Relaxed structures from a DFT study of the C vacancy at the threading edge (a-type) dislocation in SiC (P63mc)

They can include metastable forms and reference structures, such as a clean host or a free molecule. Learned potentials proposed many of the starting structures, and made any amorphous part.

The defect in the dipole's cell (C239Si240, charge +1, net moment 1 μB), relaxed in r2SCAN:
479
Lattice="13.9724 -16.1839 0.0157 16.7774 16.1839 -0.0009 0 0 10.0766" pbc="T T T"
Si 19.751 -5.734 0.016
Si 3.006 -3.27 0.006
Si 8.901 -3.328 0.009
Si 11.848 -3.202 0.008
Si 24.574 -3.051 0.014
Si 21.31 -2.883 0.013
Si 9.946 -0.522 0.006
Si 26.5 -0.41 0.017
Si 23.353 -0.301 0.034
Si 4.048 2.11 0.012
Si 7.656 2.101 0.024
Si 9.018 4.917 0.002
Si 16.809 13.044 0.001
Si 13.745 13.076 -0.001
Si 4.802 -0.772 0.077
Si 7.109 -0.799 0.11
C 5.955 -3.474 1.849
C 18.774 -0.13 1.805
C 14.838 -13.967 1.902
C 10.42 -11.255 1.89
C 13.49 -11.279 1.9
C 16.628 -11.312 1.91
C 8.995 -8.597 1.882
C 12.033 -8.609 1.893
C 15.114 -8.593 1.902
C 18.236 -8.559 1.909
C 21.335 -8.527 1.913
C 7.483 -6.009 1.875
C 10.5 -5.964 1.887
C 13.526 -5.909 1.896
C 16.612 -5.85 1.901
C 19.758 -5.705 1.916
C 22.883 -5.715 1.912
C 8.904 -3.36 1.885
C 3.019 -3.266 1.887
C 11.848 -3.226 1.896
C 14.879 -3.172 1.899
C 18 -3.064 1.905
C 24.61 -3.067 1.909
C 21.345 -2.818 1.915
C 7.288 -0.754 1.938
C 4.671 -0.684 1.926
C 1.831 -0.494 1.876
C 10.031 -0.542 1.885
C 12.966 -0.46 1.887
C 15.958 -0.4 1.886
C 26.53 -0.416 1.905
C 29.585 -0.447 1.9
C 23.463 -0.309 1.919
C 4.108 2.097 1.898
C 7.518 2.063 1.906
C 10.793 2.216 1.894
C 28.502 2.246 1.896
C 13.901 2.292 1.883
C 25.481 2.306 1.89
C 16.869 2.397 1.867
C 22.582 2.486 1.87
C 19.763 2.553 1.857
C 5.825 4.82 1.896
C 8.987 4.893 1.903
C 12.115 4.976 1.891
C 15.174 5.031 1.88
C 24.188 5.024 1.875
C 18.176 5.093 1.868
C 21.187 5.139 1.868
C 22.725 7.649 1.875
C 10.47 7.687 1.895
C 13.57 7.698 1.887
C 16.619 7.71 1.88
C 19.653 7.691 1.874
C 21.199 10.215 1.873
C 18.176 10.329 1.881
C 12.054 10.392 1.89
C 15.139 10.374 1.885
C 16.814 13.03 1.887
C 13.76 13.061 1.89
Si 21.142 1.497 2.37
Si 13.201 -14.863 2.529
Si 11.914 -12.165 2.527
Si 15.015 -12.185 2.525
Si 10.496 -9.494 2.524
Si 13.561 -9.498 2.527
Si 16.671 -9.493 2.528
Si 19.792 -9.503 2.528
Si 8.998 -6.86 2.522
Si 5.947 -6.816 2.52
Si 12.025 -6.841 2.525
Si 15.089 -6.792 2.527
Si 18.213 -6.706 2.531
Si 21.322 -6.659 2.534
Si 7.452 -4.292 2.515
Si 4.447 -4.249 2.514
Si 10.416 -4.212 2.522
Si 13.403 -4.125 2.525
Si 16.495 -4.05 2.528
Si 26.133 -4.003 2.536
Si 22.947 -3.869 2.546
Si 19.709 -3.816 2.547
Si 5.972 -1.774 2.511
Si 8.722 -1.614 2.522
Si 3.186 -1.505 2.533
Si 11.564 -1.44 2.521
Si 14.541 -1.386 2.518
Si 17.6 -1.303 2.521
Si 24.91 -1.298 2.541
Si 28 -1.348 2.533
Si 5.722 0.969 2.47
Si 9.299 1.183 2.506
Si 2.367 1.254 2.507
Si 12.454 1.317 2.512
Si 15.49 1.381 2.508
Si 23.927 1.449 2.525
Si 26.913 1.352 2.53
Si 18.403 1.547 2.489
Si 4.213 3.915 2.502
Si 7.428 3.9 2.502
Si 10.604 4.022 2.511
Si 13.695 4.087 2.512
Si 25.644 4.073 2.522
Si 16.713 4.157 2.507
Si 22.649 4.227 2.513
Si 19.706 4.277 2.509
Si 8.932 6.732 2.517
Si 12.039 6.784 2.517
Si 15.108 6.807 2.515
Si 18.138 6.835 2.514
Si 24.231 6.763 2.519
Si 21.183 6.855 2.518
Si 19.664 9.417 2.518
Si 10.473 9.516 2.52
Si 13.587 9.485 2.518
Si 16.642 9.468 2.518
Si 15.255 12.146 2.519
Si 18.265 12.079 2.521
Si 17.059 14.805 2.517
Si 21.773 -0.98 2.653
C 5.954 -1.862 4.328
C 13.232 -14.866 4.428
C 11.927 -12.174 4.422
C 15.03 -12.188 4.426
C 10.499 -9.507 4.416
C 13.568 -9.505 4.423
C 16.676 -9.495 4.431
C 19.795 -9.516 4.437
C 8.999 -6.873 4.406
C 12.023 -6.854 4.417
C 5.944 -6.822 4.399
C 15.086 -6.798 4.427
C 18.214 -6.714 4.438
C 21.324 -6.674 4.441
C 4.44 -4.276 4.386
C 7.454 -4.322 4.391
C 10.413 -4.238 4.405
C 13.385 -4.137 4.42
C 16.483 -4.05 4.432
C 26.147 -4.003 4.438
C 8.75 -1.69 4.402
C 3.227 -1.525 4.408
C 11.53 -1.465 4.415
C 14.514 -1.402 4.413
C 28.032 -1.354 4.429
C 17.606 -1.306 4.408
C 24.908 -1.287 4.433
C 5.661 1.054 4.415
C 9.281 1.182 4.422
C 2.399 1.26 4.418
C 12.427 1.306 4.417
C 26.91 1.346 4.423
C 15.503 1.363 4.409
C 23.824 1.437 4.411
C 18.544 1.503 4.386
C 4.215 3.925 4.413
C 7.42 3.873 4.416
C 10.594 4.009 4.415
C 13.687 4.067 4.411
C 16.723 4.123 4.403
C 25.643 4.056 4.416
C 22.649 4.235 4.389
C 19.708 4.268 4.384
C 8.927 6.715 4.42
C 12.036 6.769 4.416
C 15.109 6.788 4.409
C 18.136 6.821 4.399
C 24.23 6.758 4.404
C 21.179 6.862 4.395
C 19.659 9.409 4.396
C 10.476 9.5 4.424
C 13.593 9.476 4.415
C 16.647 9.459 4.406
C 15.275 12.138 4.412
C 18.28 12.07 4.4
C 17.103 14.791 4.413
C 22.949 -3.898 4.454
C 19.716 -3.822 4.451
C 21.696 -1.096 4.49
Si 14.864 -13.972 5.049
Si 10.431 -11.266 5.046
Si 13.503 -11.287 5.046
Si 16.634 -11.317 5.042
Si 8.997 -8.603 5.043
Si 12.036 -8.619 5.045
Si 15.114 -8.6 5.046
Si 18.235 -8.574 5.048
Si 21.334 -8.545 5.05
Si 7.48 -6.024 5.042
Si 10.494 -5.98 5.044
Si 13.515 -5.921 5.045
Si 16.604 -5.86 5.049
Si 19.757 -5.731 5.05
Si 5.95 -3.518 5.046
Si 8.893 -3.415 5.048
Si 3.043 -3.279 5.035
Si 11.819 -3.243 5.043
Si 14.847 -3.184 5.045
Si 4.785 -0.701 5.002
Si 12.907 -0.474 5.048
Si 15.913 -0.406 5.043
Si 7.509 2.022 5.04
Si 4.106 2.112 5.024
Si 10.773 2.211 5.038
Si 28.519 2.238 5.05
Si 13.888 2.28 5.038
Si 16.919 2.366 5.042
Si 22.469 2.523 5.037
Si 19.926 2.561 5.025
Si 5.823 4.807 5.032
Si 8.977 4.868 5.029
Si 12.106 4.962 5.033
Si 15.171 5.011 5.035
Si 24.195 5.025 5.041
Si 18.175 5.086 5.034
Si 21.185 5.158 5.031
Si 10.471 7.668 5.035
Si 13.571 7.687 5.036
Si 16.62 7.704 5.035
Si 19.649 7.693 5.036
Si 22.723 7.65 5.039
Si 21.196 10.206 5.038
Si 18.184 10.326 5.035
Si 12.064 10.386 5.039
Si 15.151 10.369 5.037
Si 16.845 13.024 5.037
Si 13.791 13.058 5.038
Si 22.896 -5.742 5.054
Si 17.988 -3.082 5.053
Si 24.627 -3.067 5.058
Si 21.383 -2.886 5.068
Si 7.261 -1.012 5.096
Si 9.963 -0.559 5.065
Si 1.906 -0.502 5.058
Si 29.64 -0.453 5.057
Si 26.564 -0.422 5.053
Si 23.412 -0.321 5.054
Si 18.902 -0.197 5.062
Si 25.451 2.294 5.052
C 14.856 -13.969 6.943
C 10.43 -11.252 6.931
C 13.496 -11.275 6.935
C 16.626 -11.309 6.938
C 9.002 -8.58 6.923
C 12.035 -8.601 6.931
C 15.113 -8.591 6.939
C 18.235 -8.576 6.947
C 21.336 -8.544 6.949
C 7.484 -5.995 6.915
C 10.492 -5.947 6.925
C 13.518 -5.902 6.935
C 16.611 -5.853 6.945
C 5.951 -3.495 6.906
C 3.038 -3.277 6.904
C 8.869 -3.347 6.914
C 11.813 -3.221 6.927
C 14.858 -3.171 6.934
C 17.999 -3.078 6.947
C 5.129 -0.781 6.876
C 6.77 -0.804 6.89
C 2.03 -0.508 6.94
C 9.808 -0.547 6.941
C 12.874 -0.47 6.932
C 29.671 -0.453 6.944
C 15.916 -0.423 6.923
C 26.59 -0.423 6.942
C 18.949 -0.326 6.905
C 23.544 -0.338 6.928
C 4.106 2.115 6.927
C 7.593 2.093 6.937
C 10.812 2.228 6.933
C 28.525 2.242 6.937
C 13.903 2.285 6.926
C 16.907 2.346 6.916
C 25.497 2.295 6.932
C 22.609 2.543 6.898
C 19.785 2.564 6.89
C 5.834 4.799 6.934
C 9.003 4.903 6.924
C 12.124 4.983 6.925
C 15.184 5.022 6.92
C 18.178 5.107 6.91
C 24.2 5.054 6.918
C 21.186 5.178 6.9
C 10.474 7.686 6.931
C 13.575 7.701 6.926
C 16.622 7.72 6.917
C 19.649 7.714 6.91
C 22.725 7.676 6.913
C 21.196 10.227 6.911
C 18.181 10.339 6.914
C 12.054 10.398 6.932
C 15.147 10.383 6.924
C 16.843 13.033 6.92
C 13.775 13.065 6.927
C 19.752 -5.738 6.952
C 22.878 -5.726 6.956
C 24.593 -3.062 6.954
C 21.304 -2.868 6.971
Si 4.576 -2.49 7.546
Si 18.281 3.377 7.542
Si 13.347 -13.052 7.568
Si 16.518 -13.111 7.571
Si 11.984 -10.372 7.566
Si 15.078 -10.394 7.567
Si 18.229 -10.432 7.569
Si 8.961 -10.313 7.564
Si 7.49 -7.707 7.562
Si 10.519 -7.703 7.564
Si 13.563 -7.694 7.565
Si 16.659 -7.676 7.567
Si 19.777 -7.61 7.571
Si 22.878 -7.582 7.573
Si 5.956 -5.178 7.563
Si 8.962 -5.092 7.567
Si 11.965 -5.006 7.563
Si 15.019 -4.972 7.565
Si 18.13 -4.894 7.567
Si 24.488 -4.863 7.572
Si 21.308 -4.767 7.578
Si 7.339 -2.541 7.569
Si 10.245 -2.328 7.564
Si 13.254 -2.261 7.562
Si 16.328 -2.211 7.562
Si 26.251 -2.195 7.572
Si 19.513 -2.087 7.562
Si 23.069 -2.084 7.58
Si 3.753 0.342 7.567
Si 8.089 0.339 7.587
Si 0.554 0.444 7.561
Si 11.237 0.451 7.568
Si 14.299 0.505 7.562
Si 25.151 0.529 7.573
Si 28.201 0.474 7.572
Si 17.305 0.58 7.553
Si 22.335 0.841 7.56
Si 20.125 0.878 7.552
Si 5.841 2.929 7.571
Si 9.135 3.094 7.558
Si 12.295 3.191 7.556
Si 15.345 3.247 7.552
Si 27.06 3.168 7.566
Si 24.122 3.325 7.553
Si 21.202 3.494 7.57
Si 7.393 5.777 7.555
Si 10.529 5.864 7.554
Si 13.627 5.914 7.554
Si 16.656 5.969 7.554
Si 19.665 6.002 7.557
Si 22.718 5.968 7.56
Si 21.19 8.518 7.557
Si 12.026 8.598 7.556
Si 15.104 8.611 7.555
Si 18.144 8.598 7.555
Si 19.727 11.163 7.555
Si 13.635 11.285 7.556
Si 16.703 11.265 7.555
Si 18.42 13.903 7.556
Si 15.377 13.959 7.556
C 8.949 -10.309 9.445
C 7.492 -7.694 9.441
C 5.96 -5.149 9.434
C 8.979 -5.075 9.449
C 4.52 -2.477 9.428
C 7.398 -2.5 9.435
C 3.562 0.37 9.436
C 8.288 0.378 9.443
C 11.348 0.474 9.45
C 17.437 0.6 9.432
C 20.408 0.884 9.443
C 22.042 0.854 9.448
C 15.383 3.264 9.438
C 24.093 3.325 9.431
C 18.31 3.381 9.417
C 21.204 3.532 9.426
C 13.642 5.926 9.449
C 16.668 5.974 9.438
C 19.668 6.014 9.432
C 22.722 5.979 9.434
C 21.195 8.526 9.438
C 15.102 8.618 9.448
C 18.141 8.603 9.442
C 19.713 11.167 9.444
C 16.686 11.274 9.449
C 18.37 13.914 9.447
C 14.428 -15.726 9.461
C 16.488 -13.102 9.474
C 13.31 -13.042 9.464
C 11.97 -10.364 9.458
C 15.067 -10.385 9.468
C 18.229 -10.43 9.476
C 10.52 -7.695 9.452
C 13.565 -7.683 9.462
C 16.663 -7.667 9.469
C 19.776 -7.594 9.478
C 22.879 -7.572 9.478
C 11.982 -4.989 9.458
C 15.038 -4.955 9.463
C 18.142 -4.876 9.47
C 24.476 -4.854 9.473
C 21.308 -4.756 9.489
C 10.297 -2.304 9.453
C 13.307 -2.242 9.459
C 16.378 -2.189 9.464
C 26.205 -2.187 9.472
C 19.56 -2.062 9.479
C 23.021 -2.08 9.482
C 14.393 0.524 9.451
C 25.025 0.547 9.469
C 28.118 0.486 9.465
C 5.847 2.888 9.468
C 9.169 3.111 9.466
C 12.336 3.207 9.455
C 27.025 3.18 9.454
C 7.395 5.781 9.463
C 10.541 5.876 9.459
C 12.025 8.606 9.455
C 13.617 11.294 9.452
C 15.329 13.967 9.451
Si 14.809 -13.964 10.088
Si 13.478 -11.268 10.086
Si 16.61 -11.304 10.089
Si 10.414 -11.24 10.082
Si 8.996 -8.57 10.081
Si 12.031 -8.592 10.083
Si 15.109 -8.584 10.085
Si 18.234 -8.57 10.087
Si 21.336 -8.534 10.09
Si 7.484 -5.972 10.08
Si 10.501 -5.939 10.082
Si 13.528 -5.89 10.083
Si 16.618 -5.843 10.082
Si 22.88 -5.722 10.09
Si 5.952 -3.432 10.064
Si 14.89 -3.154 10.082
Si 18.025 -3.06 10.082
Si 1.901 -0.497 10.07
Si 12.959 -0.451 10.079
Si 16.011 -0.398 10.075
Si 29.591 -0.443 10.09
Si 19.131 -0.276 10.081
Si 10.861 2.242 10.079
Si 13.947 2.303 10.071
Si 25.459 2.31 10.082
Si 28.483 2.251 10.086
Si 16.942 2.371 10.059
Si 22.571 2.538 10.063
Si 19.824 2.567 10.054
Si 5.833 4.798 10.073
Si 12.141 4.997 10.074
Si 15.198 5.041 10.069
Si 18.194 5.118 10.068
Si 24.187 5.057 10.076
Si 21.191 5.204 10.08
Si 10.48 7.696 10.074
Si 13.578 7.713 10.073
Si 16.625 7.728 10.073
Si 19.654 7.728 10.075
Si 22.729 7.688 10.077
Si 21.201 10.248 10.077
Si 18.172 10.345 10.076
Si 12.048 10.407 10.073
Si 15.137 10.391 10.075

The defect in the dipole's cell (C239Si240, charge -1, net moment 1 μB), relaxed in r2SCAN:
479
Lattice="13.9724 -16.1839 0.0157 16.7774 16.1839 -0.0009 0 0 10.0766" pbc="T T T"
Si 19.752 -5.728 0.014
Si 3.003 -3.274 0.006
Si 8.899 -3.327 0.01
Si 11.849 -3.198 0.009
Si 18.031 -3.049 0.012
Si 24.564 -3.044 0.015
Si 21.3 -2.877 0.023
Si 9.946 -0.521 0.006
Si 16.026 -0.392 0.009
Si 26.492 -0.406 0.018
Si 23.344 -0.292 0.049
Si 4.049 2.109 0.011
Si 7.66 2.102 0.023
Si 21.191 5.192 0.01
Si 16.805 13.043 0.001
Si 13.739 13.077 -0.001
Si 4.797 -0.775 0.077
Si 7.104 -0.798 0.11
Si 19.142 -0.27 0.088
C 5.951 -3.477 1.849
C 19.778 2.534 1.841
C 22.599 2.501 1.846
C 14.84 -13.968 1.9
C 10.422 -11.253 1.889
C 13.49 -11.278 1.898
C 16.629 -11.313 1.908
C 8.995 -8.593 1.883
C 12.033 -8.607 1.893
C 15.113 -8.592 1.9
C 18.235 -8.56 1.907
C 21.335 -8.528 1.91
C 7.481 -6.008 1.876
C 10.497 -5.96 1.888
C 13.523 -5.909 1.896
C 16.61 -5.849 1.9
C 19.756 -5.707 1.913
C 22.884 -5.715 1.91
C 8.897 -3.356 1.886
C 3.015 -3.27 1.887
C 11.843 -3.224 1.897
C 14.872 -3.173 1.899
C 17.994 -3.063 1.905
C 24.608 -3.067 1.908
C 21.346 -2.829 1.913
C 7.274 -0.751 1.94
C 4.664 -0.689 1.925
C 1.829 -0.496 1.875
C 10.021 -0.54 1.885
C 12.955 -0.46 1.889
C 15.947 -0.41 1.891
C 26.538 -0.417 1.904
C 29.587 -0.448 1.898
C 23.483 -0.306 1.92
C 18.897 -0.183 1.891
C 4.111 2.094 1.896
C 7.523 2.064 1.905
C 10.798 2.218 1.894
C 28.504 2.247 1.896
C 13.908 2.289 1.885
C 25.485 2.308 1.891
C 16.894 2.376 1.875
C 5.826 4.819 1.893
C 8.989 4.893 1.901
C 12.12 4.975 1.891
C 15.182 5.024 1.882
C 24.192 5.03 1.876
C 18.183 5.085 1.872
C 21.188 5.134 1.873
C 22.723 7.648 1.876
C 10.471 7.686 1.893
C 13.572 7.695 1.887
C 16.622 7.705 1.881
C 19.653 7.688 1.876
C 21.197 10.213 1.874
C 18.175 10.326 1.882
C 12.054 10.391 1.889
C 15.139 10.372 1.886
C 16.812 13.028 1.887
C 13.759 13.059 1.889
Si 13.198 -14.863 2.527
Si 11.911 -12.166 2.525
Si 15.014 -12.185 2.523
Si 10.494 -9.495 2.524
Si 13.561 -9.497 2.525
Si 16.672 -9.491 2.525
Si 19.793 -9.5 2.525
Si 8.996 -6.86 2.523
Si 5.945 -6.821 2.521
Si 12.024 -6.839 2.525
Si 15.09 -6.788 2.525
Si 18.214 -6.699 2.527
Si 21.32 -6.652 2.53
Si 4.443 -4.254 2.515
Si 7.449 -4.294 2.516
Si 10.413 -4.208 2.523
Si 13.403 -4.121 2.525
Si 16.499 -4.036 2.526
Si 26.123 -3.999 2.534
Si 19.712 -3.795 2.539
Si 22.926 -3.849 2.538
Si 5.963 -1.779 2.511
Si 8.714 -1.608 2.522
Si 3.181 -1.509 2.532
Si 11.56 -1.436 2.52
Si 14.543 -1.381 2.517
Si 17.634 -1.265 2.513
Si 24.899 -1.29 2.538
Si 27.996 -1.347 2.531
Si 5.734 0.958 2.467
Si 9.308 1.189 2.505
Si 2.367 1.252 2.504
Si 12.466 1.316 2.513
Si 15.514 1.369 2.51
Si 26.905 1.351 2.529
Si 18.457 1.485 2.491
Si 21.169 1.49 2.453
Si 23.908 1.454 2.523
Si 4.215 3.913 2.499
Si 7.432 3.901 2.499
Si 10.61 4.023 2.509
Si 13.705 4.08 2.512
Si 16.73 4.133 2.508
Si 25.639 4.071 2.521
Si 19.713 4.239 2.51
Si 22.653 4.21 2.513
Si 8.933 6.735 2.514
Si 12.041 6.782 2.515
Si 15.113 6.797 2.515
Si 18.141 6.82 2.516
Si 21.182 6.841 2.52
Si 24.23 6.759 2.52
Si 19.662 9.409 2.52
Si 10.468 9.52 2.517
Si 13.585 9.483 2.517
Si 16.641 9.461 2.518
Si 15.25 12.144 2.518
Si 18.261 12.074 2.521
Si 17.055 14.803 2.516
Si 21.686 -0.869 2.614
C 5.95 -1.864 4.328
C 13.228 -14.866 4.427
C 11.926 -12.174 4.421
C 15.029 -12.188 4.424
C 10.498 -9.507 4.415
C 13.566 -9.504 4.421
C 16.675 -9.495 4.428
C 19.794 -9.515 4.434
C 8.998 -6.872 4.406
C 12.021 -6.852 4.416
C 5.943 -6.823 4.401
C 15.084 -6.797 4.426
C 18.212 -6.712 4.435
C 21.322 -6.671 4.437
C 4.437 -4.278 4.388
C 7.451 -4.322 4.392
C 10.409 -4.235 4.406
C 13.381 -4.136 4.42
C 16.477 -4.048 4.431
C 26.144 -4.001 4.437
C 19.709 -3.819 4.447
C 8.745 -1.685 4.403
C 3.222 -1.528 4.408
C 11.527 -1.462 4.416
C 14.51 -1.399 4.415
C 28.028 -1.353 4.428
C 17.591 -1.298 4.412
C 24.9 -1.283 4.432
C 5.662 1.048 4.413
C 9.285 1.185 4.422
C 2.397 1.258 4.416
C 12.431 1.307 4.418
C 26.901 1.348 4.423
C 15.513 1.361 4.412
C 23.797 1.446 4.416
C 18.566 1.511 4.4
C 4.216 3.923 4.41
C 7.422 3.874 4.414
C 10.597 4.01 4.414
C 13.69 4.065 4.412
C 16.726 4.118 4.405
C 25.641 4.056 4.415
C 22.65 4.23 4.389
C 19.711 4.258 4.387
C 8.927 6.717 4.418
C 12.037 6.769 4.416
C 15.11 6.785 4.41
C 18.136 6.816 4.402
C 24.23 6.758 4.406
C 21.179 6.859 4.397
C 19.658 9.406 4.398
C 10.474 9.502 4.422
C 13.592 9.476 4.415
C 16.646 9.456 4.407
C 15.273 12.138 4.411
C 18.277 12.068 4.401
C 17.099 14.791 4.412
C 22.945 -3.891 4.45
C 21.663 -1.086 4.47
Si 14.859 -13.973 5.047
Si 10.423 -11.27 5.045
Si 13.498 -11.287 5.044
Si 16.633 -11.316 5.039
Si 8.993 -8.605 5.043
Si 12.032 -8.619 5.044
Si 15.113 -8.598 5.043
Si 18.235 -8.568 5.045
Si 21.335 -8.537 5.046
Si 7.478 -6.026 5.042
Si 10.492 -5.978 5.043
Si 13.514 -5.917 5.044
Si 16.603 -5.851 5.046
Si 19.754 -5.717 5.044
Si 22.894 -5.73 5.049
Si 5.948 -3.52 5.046
Si 8.89 -3.412 5.048
Si 3.039 -3.283 5.035
Si 11.818 -3.24 5.043
Si 14.847 -3.177 5.043
Si 17.98 -3.06 5.048
Si 4.78 -0.705 5.002
Si 12.914 -0.475 5.046
Si 15.934 -0.415 5.041
Si 23.381 -0.313 5.038
Si 18.966 -0.211 5.012
Si 7.519 2.025 5.039
Si 4.106 2.11 5.021
Si 10.784 2.211 5.037
Si 28.507 2.237 5.048
Si 13.906 2.273 5.038
Si 25.425 2.291 5.05
Si 16.95 2.354 5.043
Si 5.824 4.809 5.03
Si 8.983 4.871 5.027
Si 12.114 4.96 5.032
Si 15.182 5.002 5.035
Si 24.184 5.017 5.04
Si 18.185 5.071 5.034
Si 21.185 5.143 5.027
Si 22.72 7.644 5.04
Si 10.473 7.672 5.032
Si 13.574 7.684 5.035
Si 16.623 7.696 5.035
Si 19.649 7.684 5.037
Si 21.193 10.201 5.039
Si 18.182 10.321 5.035
Si 12.062 10.389 5.037
Si 15.149 10.367 5.036
Si 16.84 13.022 5.037
Si 13.785 13.059 5.036
Si 24.618 -3.058 5.054
Si 21.373 -2.867 5.058
Si 7.255 -1.006 5.095
Si 9.963 -0.558 5.064
Si 1.901 -0.504 5.057
Si 29.632 -0.454 5.055
Si 26.549 -0.421 5.05
Si 19.97 2.547 5.052
Si 22.405 2.513 5.054
C 14.855 -13.969 6.941
C 10.43 -11.251 6.93
C 13.496 -11.274 6.934
C 16.625 -11.308 6.935
C 9.002 -8.577 6.923
C 12.034 -8.599 6.931
C 15.112 -8.59 6.937
C 18.234 -8.575 6.944
C 21.336 -8.542 6.946
C 7.483 -5.994 6.916
C 10.491 -5.945 6.925
C 13.516 -5.901 6.934
C 16.609 -5.852 6.943
C 19.75 -5.736 6.947
C 5.949 -3.496 6.908
C 3.035 -3.279 6.904
C 8.866 -3.344 6.915
C 11.811 -3.218 6.927
C 14.856 -3.169 6.934
C 17.996 -3.075 6.947
C 5.125 -0.782 6.876
C 6.767 -0.804 6.89
C 2.027 -0.509 6.939
C 9.807 -0.545 6.941
C 12.875 -0.468 6.933
C 29.668 -0.452 6.942
C 15.917 -0.422 6.925
C 26.586 -0.421 6.94
C 18.955 -0.328 6.888
C 23.536 -0.335 6.921
C 4.105 2.114 6.925
C 7.596 2.093 6.935
C 10.815 2.229 6.932
C 28.525 2.243 6.935
C 13.905 2.284 6.927
C 16.907 2.343 6.919
C 25.498 2.297 6.93
C 19.772 2.57 6.917
C 22.622 2.554 6.917
C 5.834 4.8 6.931
C 9.005 4.904 6.922
C 12.126 4.982 6.925
C 15.186 5.02 6.922
C 18.177 5.106 6.912
C 24.203 5.058 6.917
C 21.187 5.176 6.9
C 10.475 7.687 6.929
C 13.576 7.7 6.926
C 16.621 7.719 6.918
C 19.649 7.711 6.912
C 22.725 7.675 6.915
C 21.194 10.225 6.912
C 18.18 10.337 6.915
C 12.053 10.399 6.931
C 15.146 10.382 6.924
C 16.841 13.033 6.92
C 13.773 13.066 6.926
C 22.877 -5.725 6.952
C 24.591 -3.059 6.953
C 21.302 -2.866 6.966
Si 4.573 -2.492 7.546
Si 13.342 -13.053 7.566
Si 16.516 -13.111 7.568
Si 11.981 -10.372 7.564
Si 15.077 -10.392 7.564
Si 18.229 -10.428 7.566
Si 8.958 -10.314 7.563
Si 7.488 -7.71 7.563
Si 10.518 -7.702 7.564
Si 13.562 -7.692 7.564
Si 16.659 -7.67 7.565
Si 19.777 -7.602 7.567
Si 22.879 -7.576 7.57
Si 5.954 -5.18 7.563
Si 8.96 -5.091 7.567
Si 11.965 -5.003 7.563
Si 15.02 -4.966 7.564
Si 18.13 -4.883 7.566
Si 24.485 -4.857 7.57
Si 21.307 -4.755 7.575
Si 7.337 -2.541 7.569
Si 10.245 -2.327 7.564
Si 13.257 -2.258 7.562
Si 16.331 -2.203 7.564
Si 26.244 -2.192 7.571
Si 19.508 -2.067 7.57
Si 23.061 -2.073 7.58
Si 3.749 0.341 7.566
Si 8.09 0.339 7.585
Si 0.549 0.444 7.56
Si 11.243 0.451 7.568
Si 14.311 0.502 7.563
Si 25.138 0.531 7.569
Si 28.193 0.475 7.57
Si 17.322 0.573 7.557
Si 20.115 0.879 7.564
Si 22.329 0.853 7.564
Si 5.843 2.93 7.568
Si 9.141 3.095 7.556
Si 12.305 3.188 7.556
Si 15.357 3.238 7.555
Si 27.054 3.166 7.564
Si 24.121 3.327 7.561
Si 18.28 3.372 7.556
Si 21.2 3.485 7.58
Si 7.396 5.78 7.552
Si 10.534 5.865 7.553
Si 13.634 5.91 7.554
Si 16.661 5.963 7.555
Si 19.666 5.993 7.558
Si 22.715 5.96 7.561
Si 21.189 8.512 7.558
Si 12.027 8.599 7.554
Si 15.105 8.609 7.555
Si 18.145 8.592 7.556
Si 19.724 11.159 7.556
Si 13.632 11.286 7.555
Si 16.701 11.263 7.555
Si 18.416 13.901 7.555
Si 15.371 13.959 7.555
C 8.951 -10.306 9.445
C 7.492 -7.693 9.442
C 5.958 -5.149 9.434
C 8.977 -5.073 9.45
C 4.516 -2.479 9.428
C 7.394 -2.5 9.437
C 3.56 0.369 9.434
C 8.283 0.377 9.442
C 11.344 0.475 9.449
C 17.446 0.599 9.434
C 20.407 0.873 9.444
C 22.04 0.854 9.45
C 15.388 3.261 9.442
C 24.1 3.332 9.429
C 18.31 3.382 9.423
C 21.206 3.531 9.428
C 13.645 5.924 9.449
C 16.67 5.973 9.44
C 19.669 6.012 9.434
C 22.722 5.979 9.436
C 21.195 8.525 9.439
C 15.103 8.617 9.448
C 18.142 8.601 9.443
C 19.712 11.166 9.445
C 16.686 11.272 9.449
C 18.368 13.913 9.446
C 15.328 13.967 9.45
C 14.428 -15.727 9.46
C 16.489 -13.102 9.472
C 13.311 -13.042 9.462
C 11.971 -10.362 9.457
C 15.068 -10.385 9.466
C 18.229 -10.431 9.473
C 10.52 -7.692 9.452
C 13.565 -7.682 9.461
C 16.663 -7.666 9.467
C 19.776 -7.596 9.475
C 22.88 -7.573 9.475
C 11.98 -4.987 9.458
C 15.037 -4.954 9.462
C 18.142 -4.876 9.469
C 24.474 -4.853 9.472
C 21.307 -4.759 9.483
C 10.293 -2.303 9.454
C 13.304 -2.241 9.459
C 16.377 -2.189 9.464
C 26.203 -2.186 9.471
C 19.561 -2.062 9.486
C 23.018 -2.078 9.483
C 14.392 0.524 9.452
C 28.119 0.487 9.463
C 25.027 0.551 9.465
C 5.848 2.888 9.466
C 9.17 3.111 9.464
C 12.339 3.206 9.454
C 27.027 3.182 9.452
C 7.396 5.78 9.46
C 10.543 5.876 9.458
C 12.026 8.606 9.454
C 13.617 11.293 9.452
Si 14.808 -13.964 10.086
Si 13.477 -11.267 10.084
Si 16.611 -11.303 10.086
Si 10.412 -11.241 10.081
Si 8.995 -8.572 10.081
Si 12.031 -8.591 10.082
Si 15.11 -8.581 10.083
Si 18.235 -8.567 10.085
Si 21.336 -8.531 10.087
Si 7.483 -5.974 10.081
Si 10.5 -5.937 10.082
Si 13.529 -5.887 10.082
Si 16.621 -5.837 10.082
Si 22.875 -5.717 10.089
Si 5.949 -3.434 10.064
Si 14.895 -3.148 10.084
Si 1.897 -0.498 10.069
Si 12.964 -0.448 10.082
Si 29.587 -0.443 10.089
Si 10.868 2.242 10.078
Si 13.958 2.299 10.074
Si 25.453 2.312 10.085
Si 28.479 2.251 10.085
Si 16.958 2.358 10.07
Si 22.573 2.537 10.071
Si 19.829 2.554 10.065
Si 5.835 4.8 10.07
Si 9.02 4.918 10.077
Si 12.146 4.994 10.074
Si 15.205 5.032 10.071
Si 18.199 5.106 10.074
Si 24.187 5.053 10.079
Si 10.48 7.697 10.073
Si 13.579 7.71 10.073
Si 16.626 7.721 10.075
Si 19.654 7.72 10.077
Si 22.728 7.682 10.078
Si 21.199 10.243 10.078
Si 18.17 10.34 10.077
Si 12.044 10.409 10.073
Si 15.134 10.389 10.074
